Relaxed structures from a DFT study of the etch step (*Ge)(*GeH)2GeH + H2O(g) → (*Ge)(*GeH)GeH(OH) + *GeH2 (H2O breaking the Ge-Ge chain bond) on Ge(110), with one H on each top Ge atom

They can include metastable forms, forms that only their symmetry keeps from distorting, and reference structures, such as a clean host or a free molecule. Many lattices were held, and may come from another functional. Learned potentials proposed many of the starting structures, and made any amorphous part.

A slab (60 Ge, 26 H and 1 O atoms), relaxed in r2SCAN+rVV10 with the first 24 atoms held:
87
Lattice="11.9997 0 0 0 11.3135 0 0 0 25" pbc="T T F"
H 2 0.518 6
H 6 0.518 6
H 10 0.518 6
H 0 3.724 6
H 4 3.724 6
H 8 3.724 6
H 2 6.175 6
H 6 6.175 6
H 10 6.175 6
H 0 9.381 6
H 4 9.381 6
H 8 9.381 6
Ge 2 1.414 7.253
Ge 6 1.414 7.253
Ge 10 1.414 7.253
Ge 0 2.828 7.253
Ge 4 2.828 7.253
Ge 8 2.828 7.253
Ge 2 7.071 7.253
Ge 6 7.071 7.253
Ge 10 7.071 7.253
Ge 0 8.485 7.253
Ge 4 8.485 7.253
Ge 8 8.485 7.253
Ge 2.002 0 9.239
Ge 6.002 0 9.236
Ge 10.003 0 9.237
Ge 0.004 4.242 9.24
Ge 4.004 4.241 9.24
Ge 8.004 4.245 9.239
Ge 2.004 5.656 9.238
Ge 6.003 5.656 9.237
Ge 10.004 5.658 9.239
Ge 0.001 9.898 9.241
Ge 4.003 9.899 9.24
Ge 8.002 9.9 9.238
Ge 2.004 1.413 11.237
Ge 6.008 1.414 11.23
Ge 10.004 1.415 11.231
Ge 0.005 2.833 11.241
Ge 4.006 2.829 11.237
Ge 8.006 2.835 11.242
Ge 2.007 7.07 11.234
Ge 6.01 7.066 11.237
Ge 10.004 7.066 11.241
Ge 0.006 8.486 11.241
Ge 4.009 8.486 11.239
Ge 8.008 8.488 11.238
Ge 2.007 0.005 13.238
Ge 6.002 0.009 13.229
Ge 10.007 0.001 13.225
Ge 0.004 4.248 13.239
Ge 4.004 4.248 13.231
Ge 6.012 5.65 13.235
Ge 2.004 5.661 13.234
Ge 9.995 5.651 13.241
Ge 0.007 9.9 13.238
Ge 4.006 9.902 13.235
Ge 8.002 9.906 13.234
Ge 8.004 4.218 13.265
Ge 2.01 1.437 15.214
Ge 5.99 1.427 15.21
Ge 10.013 1.419 15.208
Ge 0.006 2.816 15.212
Ge 4.006 2.828 15.208
Ge 2.002 7.086 15.214
Ge 5.998 7.082 15.212
Ge 10.001 7.088 15.215
Ge 0.002 8.472 15.216
Ge 4.002 8.473 15.213
Ge 7.997 8.471 15.209
Ge 8.001 2.789 15.257
H 5.927 0.493 16.434
H 10.066 0.481 16.442
H 2.007 0.534 16.473
H 4.009 3.725 16.462
H 8.003 3.705 16.493
H 11.997 3.715 16.474
H 2.002 6.179 16.47
H 6.004 6.181 16.473
H 9.995 6.188 16.477
H 0.002 9.375 16.476
H 4.003 9.375 16.473
H 7.995 9.38 16.471
H 7.824 0.189 17.821
O 7.915 1.027 18.286
H 8.826 1.027 18.595

A slab (60 Ge, 26 H and 1 O atoms), relaxed in r2SCAN+rVV10 with the first 24 atoms held:
87
Lattice="11.9997 0 0 0 11.3135 0 0 0 25" pbc="T T F"
H 2 0.518 6
H 6 0.518 6
H 10 0.518 6
H 0 3.724 6
H 4 3.724 6
H 8 3.724 6
H 2 6.175 6
H 6 6.175 6
H 10 6.175 6
H 0 9.381 6
H 4 9.381 6
H 8 9.381 6
Ge 2 1.414 7.253
Ge 6 1.414 7.253
Ge 10 1.414 7.253
Ge 0 2.828 7.253
Ge 4 2.828 7.253
Ge 8 2.828 7.253
Ge 2 7.071 7.253
Ge 6 7.071 7.253
Ge 10 7.071 7.253
Ge 0 8.485 7.253
Ge 4 8.485 7.253
Ge 8 8.485 7.253
Ge 1.996 0 9.239
Ge 5.998 -0.001 9.238
Ge 9.999 -0.001 9.237
Ge 3.998 4.243 9.237
Ge 7.997 4.243 9.236
Ge 11.998 4.244 9.241
Ge 2 5.658 9.239
Ge 5.998 5.658 9.238
Ge 9.997 5.657 9.238
Ge 3.997 9.9 9.238
Ge 7.999 9.9 9.24
Ge 11.998 9.897 9.242
Ge 1.994 1.411 11.237
Ge 5.995 1.408 11.238
Ge 9.994 1.41 11.235
Ge 3.995 2.827 11.231
Ge 7.993 2.827 11.23
Ge 11.994 2.83 11.239
Ge 1.998 7.068 11.239
Ge 5.995 7.072 11.235
Ge 9.993 7.07 11.237
Ge 3.995 8.492 11.241
Ge 7.993 8.493 11.244
Ge 11.996 8.483 11.24
Ge 1.996 0.001 13.237
Ge 3.996 4.235 13.229
Ge 7.995 4.235 13.228
Ge 11.996 4.24 13.24
Ge 1.998 5.653 13.236
Ge 5.996 5.65 13.227
Ge 9.994 5.653 13.232
Ge -0.001 9.894 13.24
Ge 4.003 9.907 13.24
Ge 7.987 9.908 13.244
Ge 9.998 11.309 13.233
Ge 5.995 0.025 13.257
Ge 1.995 1.427 15.216
Ge 9.997 1.424 15.208
Ge 3.989 2.818 15.21
Ge 8.002 2.816 15.209
Ge 11.995 2.813 15.22
Ge 2.003 7.078 15.217
Ge 5.999 7.08 15.206
Ge 9.998 7.081 15.21
Ge 0.001 8.464 15.219
Ge 3.999 8.469 15.214
Ge 8 8.469 15.217
Ge 5.994 1.443 15.254
H 8.051 3.749 16.439
H 3.941 3.755 16.435
H 2.004 0.523 16.473
H 5.996 0.521 16.483
H 9.993 0.518 16.466
H 11.987 3.714 16.48
H 2.009 6.172 16.474
H 6 6.166 16.464
H 9.997 6.176 16.469
H 4.009 9.365 16.478
H 7.993 9.363 16.483
H 11.998 9.367 16.478
H 5.782 3.922 17.817
O 5.916 3.079 18.265
H 6.801 3.146 18.639

A slab (60 Ge, 26 H and 1 O atoms), relaxed in r2SCAN+rVV10 with the first 24 atoms held:
87
Lattice="11.9997 0 0 0 11.3135 0 0 0 25" pbc="T T F"
H 2 0.518 6
H 6 0.518 6
H 10 0.518 6
H 0 3.724 6
H 4 3.724 6
H 8 3.724 6
H 2 6.175 6
H 6 6.175 6
H 10 6.175 6
H 0 9.381 6
H 4 9.381 6
H 8 9.381 6
Ge 2 1.414 7.253
Ge 6 1.414 7.253
Ge 10 1.414 7.253
Ge 0 2.828 7.253
Ge 4 2.828 7.253
Ge 8 2.828 7.253
Ge 2 7.071 7.253
Ge 6 7.071 7.253
Ge 10 7.071 7.253
Ge 0 8.485 7.253
Ge 4 8.485 7.253
Ge 8 8.485 7.253
Ge 2.001 0 9.239
Ge 6.001 0 9.239
Ge 10.002 0 9.238
Ge 0.002 4.244 9.239
Ge 4.002 4.244 9.236
Ge 8.002 4.244 9.236
Ge 2.003 5.659 9.238
Ge 6.001 5.659 9.239
Ge 10.002 5.659 9.239
Ge 0.002 9.9 9.238
Ge 4.001 9.9 9.239
Ge 8.001 9.9 9.239
Ge 2.005 1.409 11.238
Ge 6.004 1.413 11.237
Ge 10.005 1.412 11.236
Ge 0.006 2.829 11.237
Ge 4.003 2.829 11.232
Ge 8.004 2.83 11.232
Ge 2.004 7.073 11.236
Ge 6.004 7.074 11.236
Ge 10.002 7.073 11.236
Ge 0.003 8.49 11.238
Ge 4.004 8.493 11.243
Ge 8.003 8.494 11.243
Ge 2.005 0.003 13.241
Ge 10.002 0.001 13.236
Ge 0.006 4.243 13.233
Ge 4.002 4.238 13.228
Ge 8.006 4.241 13.227
Ge 2.006 5.658 13.232
Ge 6.003 5.651 13.227
Ge 10.005 5.656 13.231
Ge 0.004 9.901 13.236
Ge 4.011 9.91 13.242
Ge 7.994 9.91 13.241
Ge 6.003 0.028 13.254
Ge 2.005 1.434 15.217
Ge 6.001 1.448 15.247
Ge 10.003 1.433 15.21
Ge 0.004 2.818 15.213
Ge 3.999 2.826 15.212
Ge 8.007 2.823 15.207
Ge 2.004 7.083 15.212
Ge 6.002 7.082 15.205
Ge 10.002 7.083 15.209
Ge 0.003 8.468 15.211
Ge 4.002 8.473 15.216
Ge 8.002 8.47 15.213
H 3.949 3.759 16.438
H 8.049 3.751 16.441
H 2.007 0.53 16.474
H 6.005 0.526 16.478
H 9.995 0.531 16.47
H -0.001 3.723 16.471
H 2.004 6.178 16.47
H 6.003 6.171 16.465
H 10.001 6.178 16.468
H 0.001 9.37 16.47
H 4.008 9.368 16.48
H 7.998 9.365 16.478
H 5.815 3.918 17.868
O 5.896 3.06 18.298
H 6.786 3.061 18.663

A slab (60 Ge, 26 H and 1 O atoms), relaxed in r2SCAN+rVV10 with the first 24 atoms held:
87
Lattice="11.9997 0 0 0 11.3135 0 0 0 25" pbc="T T F"
H 2 0.518 6
H 6 0.518 6
H 10 0.518 6
H 0 3.724 6
H 4 3.724 6
H 8 3.724 6
H 2 6.175 6
H 6 6.175 6
H 10 6.175 6
H 0 9.381 6
H 4 9.381 6
H 8 9.381 6
Ge 2 1.414 7.253
Ge 6 1.414 7.253
Ge 10 1.414 7.253
Ge 0 2.828 7.253
Ge 4 2.828 7.253
Ge 8 2.828 7.253
Ge 2 7.071 7.253
Ge 6 7.071 7.253
Ge 10 7.071 7.253
Ge 0 8.485 7.253
Ge 4 8.485 7.253
Ge 8 8.485 7.253
Ge 2.002 -0.001 9.238
Ge 6.004 -0.001 9.236
Ge 10.002 0 9.237
Ge 0.003 4.244 9.239
Ge 4.003 4.243 9.239
Ge 8.003 4.243 9.24
Ge 2.004 5.657 9.237
Ge 6.004 5.656 9.238
Ge 10.003 5.657 9.238
Ge 0.001 9.899 9.239
Ge 4.004 9.899 9.239
Ge 8.003 9.898 9.24
Ge 2.005 1.413 11.234
Ge 6.007 1.415 11.229
Ge 10.005 1.416 11.231
Ge 0.006 2.833 11.239
Ge 4.006 2.83 11.235
Ge 8.006 2.834 11.243
Ge 2.008 7.07 11.234
Ge 6.011 7.063 11.239
Ge 10.005 7.063 11.241
Ge 0.007 8.484 11.237
Ge 4.011 8.483 11.238
Ge 8.008 8.484 11.239
Ge 2.006 0 13.232
Ge 6.003 0.006 13.225
Ge 10.006 0.002 13.226
Ge 0.006 4.245 13.24
Ge 4.006 4.246 13.23
Ge 9.997 5.649 13.239
Ge 2.005 5.66 13.234
Ge 6.012 5.651 13.239
Ge 0.005 9.899 13.233
Ge 4.007 9.9 13.232
Ge 8.004 9.904 13.232
Ge 8.004 4.22 13.263
Ge 2.014 1.431 15.207
Ge 5.997 1.42 15.208
Ge 10.01 1.423 15.209
Ge 0.01 2.811 15.211
Ge 4.011 2.819 15.202
Ge 2.002 7.086 15.212
Ge 5.998 7.083 15.216
Ge 10.001 7.084 15.212
Ge 0.001 8.472 15.212
Ge 4.001 8.474 15.213
Ge 7.999 8.47 15.207
Ge 8 2.794 15.255
H 5.936 0.487 16.433
H 10.055 0.488 16.446
H 2.015 0.527 16.466
H 0.005 3.711 16.473
H 4.012 3.715 16.457
H 8 3.712 16.489
H 2.001 6.18 16.469
H 6.003 6.183 16.477
H 9.996 6.185 16.474
H 0 9.375 16.472
H 4.002 9.376 16.473
H 7.999 9.377 16.47
H 7.813 0.259 17.859
O 7.88 1.119 18.289
H 8.756 1.116 18.688

A slab (60 Ge, 26 H and 1 O atoms), relaxed in r2SCAN+rVV10 with the first 24 atoms held:
87
Lattice="11.9997 0 0 0 11.3135 0 0 0 25" pbc="T T F"
H 2 0.518 6
H 6 0.518 6
H 10 0.518 6
H 0 3.724 6
H 4 3.724 6
H 8 3.724 6
H 2 6.175 6
H 6 6.175 6
H 10 6.175 6
H 0 9.381 6
H 4 9.381 6
H 8 9.381 6
Ge 2 1.414 7.253
Ge 6 1.414 7.253
Ge 10 1.414 7.253
Ge 0 2.828 7.253
Ge 4 2.828 7.253
Ge 8 2.828 7.253
Ge 2 7.071 7.253
Ge 6 7.071 7.253
Ge 10 7.071 7.253
Ge 0 8.485 7.253
Ge 4 8.485 7.253
Ge 8 8.485 7.253
Ge 9.993 0.006 9.236
Ge 0.004 4.237 9.235
Ge 4.002 4.241 9.242
Ge 7.998 4.24 9.245
Ge 10.007 5.649 9.232
Ge 1.999 5.659 9.237
Ge 6 5.656 9.236
Ge 4.001 9.901 9.237
Ge 8 9.901 9.238
Ge 11.987 9.908 9.232
Ge 1.998 11.308 9.237
Ge 5.997 0.005 9.251
Ge 2.005 1.404 11.236
Ge 9.997 1.406 11.24
Ge 0.004 2.817 11.228
Ge 3.994 2.828 11.243
Ge 7.999 2.822 11.245
Ge 10.009 7.045 11.237
Ge 1.977 7.112 11.204
Ge 6.007 7.074 11.226
Ge 4.002 8.491 11.235
Ge 8.022 8.466 11.218
Ge 11.983 8.515 11.239
Ge 6 1.412 11.266
Ge 0.005 4.231 13.215
Ge 3.937 4.307 13.184
Ge 9.986 5.607 13.226
Ge 1.952 5.715 13.186
Ge 5.97 5.655 13.211
Ge 8.022 9.848 13.226
Ge 0.008 9.935 13.244
Ge 4.004 9.884 13.248
Ge 6.017 11.264 13.24
Ge 2.035 0.025 13.259
Ge 9.993 0.01 13.251
Ge 7.952 4.214 13.256
Ge 2.081 1.46 15.242
Ge 10.044 1.469 15.215
Ge 0.055 2.811 15.194
Ge 5.987 7.045 15.206
Ge 10.024 7.032 15.19
Ge 1.967 7.104 15.197
Ge 3.995 8.446 15.219
Ge 8.017 8.385 15.2
Ge 11.976 8.489 15.199
Ge 8.01 2.818 15.271
Ge 3.726 3.237 15.338
Ge 6.527 0.885 15.443
H 5.133 3.005 15.878
H 7.491 11.155 16.048
H 3.098 4.288 16.268
H 0.034 3.735 16.438
H 2.072 0.58 16.512
H 10.059 0.558 16.47
H 7.987 3.709 16.527
H 5.975 6.123 16.452
H 10.057 6.141 16.458
H 1.926 6.207 16.455
H 8.055 9.215 16.505
H 3.999 9.343 16.487
H 11.944 9.37 16.473
O 5.146 0.805 16.617
H 5.217 11.284 17.098

A slab (60 Ge, 26 H and 1 O atoms), relaxed in r2SCAN+rVV10 with the first 24 atoms held:
87
Lattice="11.9997 0 0 0 11.3135 0 0 0 25" pbc="T T F"
H 2 0.518 6
H 6 0.518 6
H 10 0.518 6
H 0 3.724 6
H 4 3.724 6
H 8 3.724 6
H 2 6.175 6
H 6 6.175 6
H 10 6.175 6
H 0 9.381 6
H 4 9.381 6
H 8 9.381 6
Ge 2 1.414 7.253
Ge 6 1.414 7.253
Ge 10 1.414 7.253
Ge 0 2.828 7.253
Ge 4 2.828 7.253
Ge 8 2.828 7.253
Ge 2 7.071 7.253
Ge 6 7.071 7.253
Ge 10 7.071 7.253
Ge 0 8.485 7.253
Ge 4 8.485 7.253
Ge 8 8.485 7.253
Ge 2.006 0.006 9.237
Ge 4 4.239 9.245
Ge 7.996 4.241 9.24
Ge 11.996 4.236 9.236
Ge 1.994 5.649 9.233
Ge 5.997 5.656 9.236
Ge 10.001 5.657 9.237
Ge 0.011 9.906 9.234
Ge 4 9.902 9.237
Ge 7.998 9.903 9.238
Ge 10.002 11.308 9.234
Ge 6.002 0.006 9.253
Ge 2.007 1.403 11.245
Ge 10 1.4 11.233
Ge 0 2.815 11.228
Ge 4.003 2.823 11.247
Ge 8.005 2.818 11.233
Ge 1.991 7.048 11.234
Ge 5.99 7.077 11.223
Ge 10.016 7.111 11.204
Ge 0.014 8.512 11.238
Ge 3.976 8.472 11.221
Ge 7.995 8.493 11.233
Ge 5.998 1.406 11.277
Ge 9.971 0 13.24
Ge 11.991 4.241 13.207
Ge 8.047 4.317 13.155
Ge 2.012 5.613 13.224
Ge 6.016 5.665 13.212
Ge 10.04 5.72 13.188
Ge 3.986 9.844 13.236
Ge 0.004 9.925 13.246
Ge 2.014 0.01 13.26
Ge 4.042 4.217 13.255
Ge 7.994 9.872 13.254
Ge 5.991 11.267 13.263
Ge 1.959 1.482 15.217
Ge 9.956 1.454 15.202
Ge 11.957 2.829 15.188
Ge 1.979 7.028 15.194
Ge 6.02 7.048 15.212
Ge 10.026 7.106 15.2
Ge 3.988 8.38 15.211
Ge 0.025 8.479 15.202
Ge 8.007 8.456 15.238
Ge 3.991 2.83 15.273
Ge 8.303 3.236 15.29
Ge 5.421 0.854 15.477
H 6.924 2.93 15.889
H 4.377 11.157 15.978
H 8.922 4.267 16.247
H 11.94 3.739 16.441
H 6.028 6.114 16.448
H 1.926 0.581 16.477
H 9.917 0.595 16.491
H 3.995 3.732 16.521
H 1.942 6.129 16.455
H 10.078 6.2 16.452
H 3.948 9.208 16.514
H 0.054 9.365 16.472
H 7.997 9.362 16.489
H 7.406 1.125 16.701
O 6.613 0.585 16.792

A slab (60 Ge, 26 H and 1 O atoms), relaxed in r2SCAN+rVV10 with the first 24 atoms held:
87
Lattice="11.9997 0 0 0 11.3135 0 0 0 25" pbc="T T F"
H 2 0.518 6
H 6 0.518 6
H 10 0.518 6
H 0 3.724 6
H 4 3.724 6
H 8 3.724 6
H 2 6.175 6
H 6 6.175 6
H 10 6.175 6
H 0 9.381 6
H 4 9.381 6
H 8 9.381 6
Ge 2 1.414 7.253
Ge 6 1.414 7.253
Ge 10 1.414 7.253
Ge 0 2.828 7.253
Ge 4 2.828 7.253
Ge 8 2.828 7.253
Ge 2 7.071 7.253
Ge 6 7.071 7.253
Ge 10 7.071 7.253
Ge 0 8.485 7.253
Ge 4 8.485 7.253
Ge 8 8.485 7.253
Ge 2.007 0.004 9.236
Ge 4.001 4.24 9.245
Ge 7.999 4.239 9.243
Ge 11.997 4.235 9.237
Ge 1.993 5.649 9.233
Ge 6.001 5.655 9.236
Ge 10.002 5.657 9.236
Ge 0.011 9.906 9.234
Ge 4 9.899 9.237
Ge 7.999 9.903 9.238
Ge 10.002 11.309 9.238
Ge 6.003 0.004 9.251
Ge 2.006 1.405 11.241
Ge 9.998 1.399 11.241
Ge 4.004 2.821 11.245
Ge 8.01 2.825 11.244
Ge 11.997 2.815 11.231
Ge 1.991 7.044 11.239
Ge 5.995 7.075 11.224
Ge 10.021 7.108 11.205
Ge 0.016 8.513 11.24
Ge 3.978 8.464 11.219
Ge 8 8.49 11.234
Ge 6.003 1.409 11.267
Ge 11.994 4.229 13.22
Ge 8.06 4.303 13.184
Ge 2.014 5.605 13.228
Ge 6.03 5.656 13.209
Ge 10.046 5.712 13.188
Ge 3.982 9.845 13.228
Ge 11.997 9.931 13.246
Ge 5.988 11.261 13.24
Ge 2.011 0.008 13.251
Ge 9.969 0.018 13.266
Ge 4.05 4.216 13.254
Ge 8 9.878 13.252
Ge 1.967 1.469 15.212
Ge 9.924 1.458 15.247
Ge 11.951 2.808 15.198
Ge 1.979 7.027 15.194
Ge 6.016 7.04 15.208
Ge 10.037 7.104 15.198
Ge 3.988 8.381 15.201
Ge 8.006 8.442 15.224
Ge 0.029 8.486 15.202
Ge 3.998 2.82 15.267
Ge 8.286 3.242 15.342
Ge 5.481 0.886 15.438
H 6.891 3.025 15.921
H 4.516 11.158 16.045
H 8.942 4.3 16.244
H 11.973 3.732 16.442
H 1.955 0.56 16.467
H 9.932 0.579 16.517
H 4.02 3.708 16.525
H 1.95 6.136 16.461
H 6.022 6.115 16.451
H 10.083 6.209 16.458
H 3.95 9.215 16.504
H 8.001 9.339 16.49
H 0.057 9.367 16.476
O 6.864 0.809 16.609
H 6.793 11.29 17.093
